Relaxed structures from a DFT study of the aqueous cleavage of the Si-N bond of Si(NH2)3-NHSiH3 (a cluster model of silicon nitride) by H2O2 (keeping its O-O bond); 3 further explicit waters

They can include metastable forms and fragments. Learned potentials proposed many of the starting structures.

The reactants' complex (18 H, 4 N, 5 O and 2 Si atoms, singlet), relaxed in B3LYP-D4 in a continuum of water:
29
pbc="F F F"
N -0.045 -0.741 -1.42
Si -1.041 -0.098 -0.155
N -0.395 1.375 0.48
N -0.946 -1.295 1.103
N -2.601 0.263 -0.79
Si -3.306 -0.234 -2.292
O 2.861 1.812 -0.106
O 1.793 2.291 -0.95
O 2.101 1.39 2.624
O 1.662 -1.331 2.108
O 2.621 -0.811 -0.467
H 0.028 -0.189 -2.276
H -0.2 -1.717 -1.677
H -1.027 2.174 0.512
H 0.134 1.328 1.354
H -1.518 -1.099 1.927
H -1.139 -2.257 0.815
H -3.236 0.769 -0.169
H -4.688 0.301 -2.345
H -3.36 -1.714 -2.432
H -2.54 0.281 -3.457
H 2.858 0.821 -0.284
H 0.965 1.982 -0.466
H 1.972 0.419 2.547
H 2.377 1.656 1.722
H 1.793 -2.089 2.698
H 0.713 -1.379 1.795
H 1.706 -0.811 -0.859
H 2.458 -1.096 0.46

The products' complex (18 H, 4 N, 5 O and 2 Si atoms, singlet), relaxed in B3LYP-D4 in a continuum of water:
29
pbc="F F F"
N -0.239 -3.21 -0.254
Si -0.179 -1.211 -0.441
N 0.443 -1.131 1.164
N 0.892 -1.423 -1.813
N 0.366 2.696 1.711
Si -1.373 2.649 1.897
O 0.963 1.252 -0.553
O -0.308 0.56 -0.636
O -1.903 2.016 -2.259
O 3.506 -1.551 -0.777
O -1.845 -1.331 -0.674
H 0.685 -3.635 -0.126
H -0.659 -3.659 -1.074
H -2.295 2.673 -1.665
H 0.904 -1.914 1.619
H 0.937 -0.642 -2.466
H 0.856 -2.291 -2.344
H 0.816 1.802 0.277
H -1.984 3.124 0.634
H -1.766 1.252 2.18
H -1.873 3.512 3.003
H 2.574 -1.488 -1.128
H 0.892 2.259 2.472
H 0.797 -0.249 1.521
H -0.807 -3.491 0.55
H -1.312 1.48 -1.672
H 3.449 -1.187 0.119
H 0.763 3.626 1.557
H -2.3 -0.489 -0.821

An intermediate (18 H, 4 N, 5 O and 2 Si atoms, singlet), relaxed in B3LYP-D4 in a continuum of water:
29
pbc="F F F"
N 0.617 2.301 0.509
Si 0.52 0.577 0.194
N 1.854 -0.313 -0.527
N -0.113 1.019 -1.662
N -0.992 -0.252 0.468
Si -1.457 -1.289 1.765
O 0.943 0.123 1.874
O 2.266 0.551 2.275
O 0.894 -2.806 -1.257
O -0.861 -1.557 -2.968
O -2.032 2.92 1.243
H 1.17 2.576 1.319
H 0.833 2.932 -0.262
H 2.221 0.012 -1.421
H 2.645 -0.48 0.093
H -0.943 1.619 -1.648
H -0.369 0.169 -2.194
H -1.673 -0.237 -0.288
H -2.787 -1.852 1.401
H -1.615 -0.6 3.073
H -0.535 -2.437 1.977
H -0.298 -2.089 -2.351
H 2.701 -0.295 2.479
H 0.467 -3.204 -0.484
H 1.256 -1.926 -0.93
H -1.086 2.73 0.988
H -1.772 -1.755 -2.706
H 0.59 1.518 -2.216
H -2.442 2.042 1.254

An intermediate (18 H, 4 N, 5 O and 2 Si atoms, singlet), relaxed in B3LYP-D4 in a continuum of water:
29
pbc="F F F"
N -1.541 0.098 -0.917
Si -0.452 0.78 0.222
N -0.326 2.409 0.727
N -1.759 0.433 1.658
N 0.823 1.166 -1.3
Si 0.258 2.091 -2.732
O 0.714 -0.185 0.991
O 0.646 -1.604 0.597
O 1.579 -1.588 -1.827
O 2.63 -2.66 1.962
O -1.548 -2.509 1.68
H -2.393 -0.373 -0.623
H -1.243 -0.256 -1.821
H -0.809 2.781 1.538
H 0.302 3.095 0.321
H -2.679 0.859 1.503
H -1.425 0.775 2.563
H 1.181 0.236 -1.608
H -0.629 3.18 -2.279
H -0.454 1.141 -3.61
H 1.441 2.647 -3.427
H 1.857 -2.25 1.46
H 1.641 1.62 -0.878
H 1.249 -1.664 -0.869
H 2.534 -1.739 -1.781
H -1.323 -2.875 2.547
H 2.294 -2.807 2.858
H -0.667 -2.213 1.277
H -1.901 -0.586 1.77

An intermediate (18 H, 4 N, 5 O and 2 Si atoms, singlet), relaxed in B3LYP-D4 in a continuum of water:
29
pbc="F F F"
N -0.111 -1.604 1.237
Si -0.038 0.33 0.876
N -0.146 0.627 2.563
N -0.182 2.255 0.526
N 1.47 0.231 0.015
Si 2.909 -0.689 0.243
O -1.427 0.056 -0.062
O -1.513 0.845 -1.299
O 0.217 -2.913 -1.35
O -0.31 -0.753 -2.923
O -3.454 2.522 -0.764
H -1.024 -1.862 1.622
H -0.003 -2.141 0.355
H -0.123 1.555 2.975
H -0.094 -0.099 3.271
H 0.679 2.787 0.676
H -0.468 2.33 -0.461
H 0.536 -0.337 -3.146
H 2.764 -1.516 1.465
H 4.092 0.198 0.405
H 3.205 -1.597 -0.899
H 0.022 -2.144 -1.949
H 0.587 -1.951 1.9
H 1.584 0.956 -0.695
H -0.464 -3.569 -1.557
H -2.726 1.855 -0.984
H -0.779 -0.089 -2.301
H -4.278 2.017 -0.817
H -0.921 2.701 1.076

An intermediate (18 H, 4 N, 5 O and 2 Si atoms, singlet), relaxed in B3LYP-D4 in a continuum of water:
29
pbc="F F F"
N 0.297 -0.169 2.221
Si 0.512 -1.062 0.473
N 1.878 0.039 0.111
N 0.758 -1.946 -1.289
N -0.925 -0.186 -0.182
Si -2.498 -0.896 -0.274
O 1.26 -2.445 1.257
O -0.264 -2.518 1.084
O 1.08 2.525 -0.727
O -0.256 2.733 1.659
O -0.412 1.031 -2.697
H 0.157 0.852 2.14
H 1.096 -0.324 2.841
H 2.465 0.25 0.92
H 2.514 -0.281 -0.62
H 0.86 -1.283 -2.062
H 1.584 -2.551 -1.293
H 0.18 3.415 2.19
H -2.433 -2.125 -1.107
H -3.096 -1.279 1.036
H -3.43 0.067 -0.917
H 1.404 1.614 -0.431
H -0.522 -0.546 2.705
H -0.631 0.526 -1.869
H -0.968 0.784 0.138
H -1.271 1.258 -3.084
H 0.201 2.759 0.78
H 0.499 2.305 -1.481
H -0.039 -2.544 -1.521

An intermediate (18 H, 4 N, 5 O and 2 Si atoms, singlet), relaxed in B3LYP-D4 in a continuum of water:
29
pbc="F F F"
N 0.328 -0.355 2.268
Si 0.569 -1.08 0.453
N 1.957 0 0.226
N 0.724 -1.674 -1.399
N -0.88 0.01 -0.103
Si -2.527 -0.682 -0.107
O 1.171 -2.585 1.07
O -0.353 -2.506 0.883
O 1.204 2.438 -0.965
O -0.266 2.537 1.346
O -0.209 0.781 -2.502
H 0.243 0.669 2.289
H 1.116 -0.608 2.872
H 2.455 0.273 1.073
H 2.66 -0.323 -0.438
H 0.488 -0.907 -2.063
H 1.666 -2.009 -1.623
H -0.947 3.225 1.379
H -2.533 -1.832 -1.033
H -2.899 -1.092 1.263
H -3.449 0.37 -0.59
H 1.58 1.632 -0.515
H -0.509 -0.736 2.717
H -0.664 0.37 -1.141
H -0.878 0.888 0.444
H -0.977 0.968 -3.061
H 0.223 2.683 0.496
H 0.619 1.995 -1.647
H 0.09 -2.453 -1.593

An intermediate (18 H, 4 N, 5 O and 2 Si atoms, singlet), relaxed in B3LYP-D4 in a continuum of water:
29
pbc="F F F"
N 2.442 0.365 -1.076
Si 1.053 0.181 0.326
N 0.304 1.736 -0.154
N 0.236 -1.016 -0.739
N -0.325 -0.017 1.752
Si -0.056 -1.43 2.827
O 2.229 0.643 1.548
O 2.132 -0.858 1.26
O -0.386 -0.146 -3.247
O -2.932 -0.306 0.387
O -2.041 1.401 -1.543
H 2.948 -0.514 -1.215
H 2.059 0.629 -1.989
H 0.066 2.339 0.635
H 0.86 2.312 -0.787
H -0.696 -1.306 -0.445
H -1.194 1.563 -1.016
H -3.696 0.093 0.829
H 0.153 -2.646 2.021
H 1.03 -1.142 3.781
H -1.317 -1.598 3.598
H -0.656 -0.927 -3.753
H 3.143 1.067 -0.823
H -0.332 0.839 2.318
H -0.112 -0.5 -2.336
H -1.273 -0.068 1.331
H -2.705 0.316 -0.353
H -1.71 0.867 -2.295
H 0.778 -1.876 -0.843
